Relaxed structures from a DFT study of TaCl5 adsorbed on N-terminated ε-TaN(10-11)

They can include metastable forms and reference structures, such as a clean host or a free molecule. Learned potentials proposed many of the starting structures, and made any amorphous part.

A slab (Cl5N48Ta49), relaxed in rev-vdW-DF2 with the first 56 atoms held:
102
Lattice="10.7408 0 0 0 10.4199 0 0 0 27.5" pbc="T T F"
N 3.712 1.023 6
N 9.083 3.628 6
N 3.712 6.233 6
N 9.083 8.838 6
Ta 5.541 0 6.553
Ta 0.17 2.605 6.553
Ta 5.541 5.21 6.553
Ta 0.17 7.815 6.553
Ta 2.224 0 6.961
N 7.594 0.559 6.961
Ta 7.594 2.605 6.961
N 2.224 3.164 6.961
Ta 2.224 5.21 6.961
N 7.594 5.769 6.961
Ta 7.594 7.815 6.961
N 2.224 8.374 6.961
Ta 9.648 0 7.369
Ta 4.277 2.605 7.369
Ta 9.648 5.21 7.369
Ta 4.277 7.815 7.369
N 0.735 1.023 7.922
N 6.106 3.628 7.922
N 0.735 6.233 7.922
N 6.106 8.838 7.922
N 5.292 1.023 8.447
N 10.662 3.628 8.447
N 5.292 6.233 8.447
N 10.662 8.838 8.447
Ta 7.12 0 9
Ta 1.75 2.605 9
Ta 7.12 5.21 9
Ta 1.75 7.815 9
Ta 3.803 0 9.408
N 9.174 0.559 9.408
Ta 9.174 2.605 9.408
N 3.803 3.164 9.408
Ta 3.803 5.21 9.408
N 9.174 5.769 9.408
Ta 9.174 7.815 9.408
N 3.803 8.374 9.408
Ta 0.486 0 9.816
Ta 5.857 2.605 9.816
Ta 0.486 5.21 9.816
Ta 5.857 7.815 9.816
N 2.315 1.023 10.369
N 7.685 3.628 10.369
N 2.315 6.233 10.369
N 7.685 8.838 10.369
N 6.872 1.023 10.894
N 1.501 3.628 10.894
N 6.872 6.233 10.894
N 1.501 8.838 10.894
Ta 8.7 0 11.447
Ta 3.33 2.605 11.447
Ta 8.7 5.21 11.447
Ta 3.33 7.815 11.447
N 0.013 0.553 11.849
N 5.385 3.156 11.85
Ta 5.384 5.201 11.84
Ta 0.011 2.597 11.854
N 0.011 5.755 11.856
Ta 0.026 7.796 11.853
N 5.371 8.37 11.858
Ta 5.398 10.407 11.881
Ta 7.442 2.61 12.265
Ta 2.062 5.212 12.259
Ta 7.43 7.807 12.266
Ta 2.075 10.418 12.273
N 3.899 1.019 12.818
N 9.268 3.633 12.799
N 3.907 6.234 12.8
N 9.271 8.827 12.789
N 8.43 0.991 13.343
N 3.032 3.615 13.298
N 8.422 6.214 13.324
N 3.055 8.823 13.458
Ta 10.34 0.006 13.904
Ta 4.946 2.653 13.892
Ta 10.342 5.205 13.935
Ta 4.992 7.765 13.924
N 1.577 0.611 14.285
Ta 1.494 2.626 14.253
N 6.966 3.214 14.268
Ta 6.889 5.196 14.256
N 1.622 5.778 14.321
Ta 1.464 7.788 14.264
N 7.006 8.354 14.326
Ta 6.952 10.369 14.302
Ta 3.726 5.195 14.592
Ta 9.096 7.848 14.594
Ta 3.568 0.126 14.708
Ta 9.073 2.611 14.657
N 5.418 1.039 15.156
N 10.729 3.564 15.16
N 5.378 6.101 15.153
N 10.736 8.803 15.158
Cl 4.518 8.779 16.246
Cl 8.059 1.279 16.57
Ta 5.461 0.97 17.105
Cl 3.041 0.956 17.156
Cl 5.595 3.162 17.812
Cl 6.182 10.055 18.853

A slab (Cl5N48Ta49), relaxed in rev-vdW-DF2 with the first 56 atoms held:
102
Lattice="10.7408 0 0 0 10.4199 0 0 0 27.5" pbc="T T F"
N 3.712 1.023 6
N 9.083 3.628 6
N 3.712 6.233 6
N 9.083 8.838 6
Ta 5.541 0 6.553
Ta 0.17 2.605 6.553
Ta 5.541 5.21 6.553
Ta 0.17 7.815 6.553
Ta 2.224 0 6.961
N 7.594 0.559 6.961
Ta 7.594 2.605 6.961
N 2.224 3.164 6.961
Ta 2.224 5.21 6.961
N 7.594 5.769 6.961
Ta 7.594 7.815 6.961
N 2.224 8.374 6.961
Ta 9.648 0 7.369
Ta 4.277 2.605 7.369
Ta 9.648 5.21 7.369
Ta 4.277 7.815 7.369
N 0.735 1.023 7.922
N 6.106 3.628 7.922
N 0.735 6.233 7.922
N 6.106 8.838 7.922
N 5.292 1.023 8.447
N 10.662 3.628 8.447
N 5.292 6.233 8.447
N 10.662 8.838 8.447
Ta 7.12 0 9
Ta 1.75 2.605 9
Ta 7.12 5.21 9
Ta 1.75 7.815 9
Ta 3.803 0 9.408
N 9.174 0.559 9.408
Ta 9.174 2.605 9.408
N 3.803 3.164 9.408
Ta 3.803 5.21 9.408
N 9.174 5.769 9.408
Ta 9.174 7.815 9.408
N 3.803 8.374 9.408
Ta 0.486 0 9.816
Ta 5.857 2.605 9.816
Ta 0.486 5.21 9.816
Ta 5.857 7.815 9.816
N 2.315 1.023 10.369
N 7.685 3.628 10.369
N 2.315 6.233 10.369
N 7.685 8.838 10.369
N 6.872 1.023 10.894
N 1.501 3.628 10.894
N 6.872 6.233 10.894
N 1.501 8.838 10.894
Ta 8.7 0 11.447
Ta 3.33 2.605 11.447
Ta 8.7 5.21 11.447
Ta 3.33 7.815 11.447
N 0.014 0.553 11.848
N 5.385 3.155 11.849
Ta 5.384 5.201 11.84
Ta 0.011 2.597 11.854
N 0.011 5.755 11.856
Ta 0.026 7.796 11.854
N 5.371 8.37 11.858
Ta 5.398 10.407 11.881
Ta 7.442 2.61 12.265
Ta 2.062 5.212 12.259
Ta 7.43 7.807 12.266
Ta 2.075 10.418 12.274
N 3.899 1.019 12.818
N 9.268 3.633 12.799
N 3.907 6.234 12.8
N 9.271 8.827 12.789
N 8.429 0.992 13.342
N 3.032 3.614 13.297
N 8.422 6.214 13.323
N 3.055 8.822 13.458
Ta 10.34 0.006 13.904
Ta 4.946 2.652 13.892
Ta 10.342 5.205 13.935
Ta 4.992 7.764 13.924
N 1.577 0.611 14.285
Ta 1.494 2.626 14.253
N 6.966 3.214 14.267
Ta 6.889 5.196 14.256
N 1.623 5.777 14.321
Ta 1.465 7.788 14.265
N 7.007 8.353 14.327
Ta 6.954 10.368 14.3
Ta 3.727 5.194 14.592
Ta 9.097 7.849 14.595
Ta 3.568 0.126 14.708
Ta 9.074 2.612 14.657
N 5.421 1.038 15.158
N 10.729 3.565 15.16
N 5.379 6.101 15.153
N 10.736 8.804 15.158
Cl 4.516 8.777 16.245
Cl 8.055 1.287 16.573
Ta 5.449 0.982 17.107
Cl 3.032 0.953 17.158
Cl 5.575 3.175 17.812
Cl 6.182 10.066 18.849

A slab (Cl5N48Ta49), relaxed in rev-vdW-DF2 with the first 56 atoms held:
102
Lattice="10.7408 0 0 0 10.4199 0 0 0 27.5" pbc="T T F"
N 3.712 1.023 6
N 9.083 3.628 6
N 3.712 6.233 6
N 9.083 8.838 6
Ta 5.541 0 6.553
Ta 0.17 2.605 6.553
Ta 5.541 5.21 6.553
Ta 0.17 7.815 6.553
Ta 2.224 0 6.961
N 7.594 0.559 6.961
Ta 7.594 2.605 6.961
N 2.224 3.164 6.961
Ta 2.224 5.21 6.961
N 7.594 5.769 6.961
Ta 7.594 7.815 6.961
N 2.224 8.374 6.961
Ta 9.648 0 7.369
Ta 4.277 2.605 7.369
Ta 9.648 5.21 7.369
Ta 4.277 7.815 7.369
N 0.735 1.023 7.922
N 6.106 3.628 7.922
N 0.735 6.233 7.922
N 6.106 8.838 7.922
N 5.292 1.023 8.447
N 10.662 3.628 8.447
N 5.292 6.233 8.447
N 10.662 8.838 8.447
Ta 7.12 0 9
Ta 1.75 2.605 9
Ta 7.12 5.21 9
Ta 1.75 7.815 9
Ta 3.803 0 9.408
N 9.174 0.559 9.408
Ta 9.174 2.605 9.408
N 3.803 3.164 9.408
Ta 3.803 5.21 9.408
N 9.174 5.769 9.408
Ta 9.174 7.815 9.408
N 3.803 8.374 9.408
Ta 0.486 0 9.816
Ta 5.857 2.605 9.816
Ta 0.486 5.21 9.816
Ta 5.857 7.815 9.816
N 2.315 1.023 10.369
N 7.685 3.628 10.369
N 2.315 6.233 10.369
N 7.685 8.838 10.369
N 6.872 1.023 10.894
N 1.501 3.628 10.894
N 6.872 6.233 10.894
N 1.501 8.838 10.894
Ta 8.7 0 11.447
Ta 3.33 2.605 11.447
Ta 8.7 5.21 11.447
Ta 3.33 7.815 11.447
N 5.375 3.163 11.846
N 0.021 5.76 11.847
N 5.385 8.36 11.85
Ta 5.387 10.405 11.838
N 0.007 0.558 11.858
Ta 0.012 2.598 11.862
Ta 5.382 5.204 11.858
Ta 0.012 7.806 11.857
Ta 2.055 0 12.262
Ta 7.445 2.597 12.253
Ta 2.084 5.203 12.286
Ta 7.446 7.822 12.258
N 3.903 1.01 12.794
N 9.261 3.627 12.811
N 3.891 6.227 12.826
N 9.271 8.851 12.799
N 8.447 6.222 13.327
N 3.029 8.814 13.307
N 8.432 1.021 13.374
N 3.049 3.59 13.45
Ta 4.987 2.547 13.899
Ta 10.355 5.207 13.902
Ta 4.957 7.828 13.917
Ta 10.339 10.413 13.939
N 6.949 3.182 14.21
Ta 6.915 5.194 14.212
Ta 6.885 10.39 14.239
N 1.614 0.574 14.325
Ta 1.441 2.589 14.273
N 1.595 5.807 14.311
Ta 1.495 7.819 14.261
N 6.975 8.413 14.251
Ta 3.721 10.397 14.59
Ta 8.989 2.705 14.72
Ta 3.622 5.301 14.723
Ta 9.075 7.82 14.662
N 5.378 0.873 15.131
N 10.713 3.605 15.16
N 5.449 6.275 15.21
N 10.732 8.772 15.162
Cl 4.45 3.356 16.33
Cl 8.082 6.725 16.677
Ta 5.881 5.274 16.887
Cl 7.852 3.444 16.979
Cl 3.457 6.064 17.2
Cl 6.263 5.751 19.139

A slab (Cl5N48Ta49), relaxed in rev-vdW-DF2 with the first 56 atoms held:
102
Lattice="10.7408 0 0 0 10.4199 0 0 0 27.5" pbc="T T F"
N 3.712 1.023 6
N 9.083 3.628 6
N 3.712 6.233 6
N 9.083 8.838 6
Ta 5.541 0 6.553
Ta 0.17 2.605 6.553
Ta 5.541 5.21 6.553
Ta 0.17 7.815 6.553
Ta 2.224 0 6.961
N 7.594 0.559 6.961
Ta 7.594 2.605 6.961
N 2.224 3.164 6.961
Ta 2.224 5.21 6.961
N 7.594 5.769 6.961
Ta 7.594 7.815 6.961
N 2.224 8.374 6.961
Ta 9.648 0 7.369
Ta 4.277 2.605 7.369
Ta 9.648 5.21 7.369
Ta 4.277 7.815 7.369
N 0.735 1.023 7.922
N 6.106 3.628 7.922
N 0.735 6.233 7.922
N 6.106 8.838 7.922
N 5.292 1.023 8.447
N 10.662 3.628 8.447
N 5.292 6.233 8.447
N 10.662 8.838 8.447
Ta 7.12 0 9
Ta 1.75 2.605 9
Ta 7.12 5.21 9
Ta 1.75 7.815 9
Ta 3.803 0 9.408
N 9.174 0.559 9.408
Ta 9.174 2.605 9.408
N 3.803 3.164 9.408
Ta 3.803 5.21 9.408
N 9.174 5.769 9.408
Ta 9.174 7.815 9.408
N 3.803 8.374 9.408
Ta 0.486 0 9.816
Ta 5.857 2.605 9.816
Ta 0.486 5.21 9.816
Ta 5.857 7.815 9.816
N 2.315 1.023 10.369
N 7.685 3.628 10.369
N 2.315 6.233 10.369
N 7.685 8.838 10.369
N 6.872 1.023 10.894
N 1.501 3.628 10.894
N 6.872 6.233 10.894
N 1.501 8.838 10.894
Ta 8.7 0 11.447
Ta 3.33 2.605 11.447
Ta 8.7 5.21 11.447
Ta 3.33 7.815 11.447
Ta 5.388 5.205 11.846
N 0.008 5.779 11.826
Ta 0.012 7.812 11.848
Ta 5.395 10.406 11.85
N 0.014 0.557 11.853
Ta 0.018 2.602 11.866
N 5.381 3.169 11.857
N 5.392 8.363 11.857
Ta 2.063 5.202 12.247
Ta 2.077 0.003 12.255
Ta 7.441 2.604 12.269
Ta 7.453 7.816 12.29
N 3.908 1.022 12.784
N 9.262 3.633 12.806
N 3.901 6.223 12.797
N 9.268 8.833 12.822
N 3.061 8.824 13.328
N 8.424 0.986 13.361
N 3.036 3.595 13.355
N 8.377 6.188 13.374
Ta 4.971 2.627 13.923
Ta 10.316 5.237 13.881
Ta 5 7.811 13.944
Ta 10.385 10.411 13.911
N 1.602 5.794 14.224
Ta 1.53 7.796 14.234
N 1.644 0.615 14.303
Ta 1.468 2.622 14.274
N 6.987 3.166 14.286
N 7.013 8.414 14.323
Ta 6.845 10.414 14.264
Ta 6.911 5.164 14.451
Ta 3.72 0.044 14.59
Ta 9.069 2.593 14.648
Ta 3.666 5.27 14.631
Ta 9.137 7.761 14.716
N 0.069 8.79 15.094
N 5.361 0.983 15.15
N 0.01 3.687 15.245
N 5.278 6.215 15.16
Ta 9.728 4.823 16.753
Cl 7.159 4.975 16.901
Cl 8.915 2.433 17.077
Cl 9.071 7.335 17.108
Cl 1.253 5.495 17.234
Cl 9.526 4.816 19.124
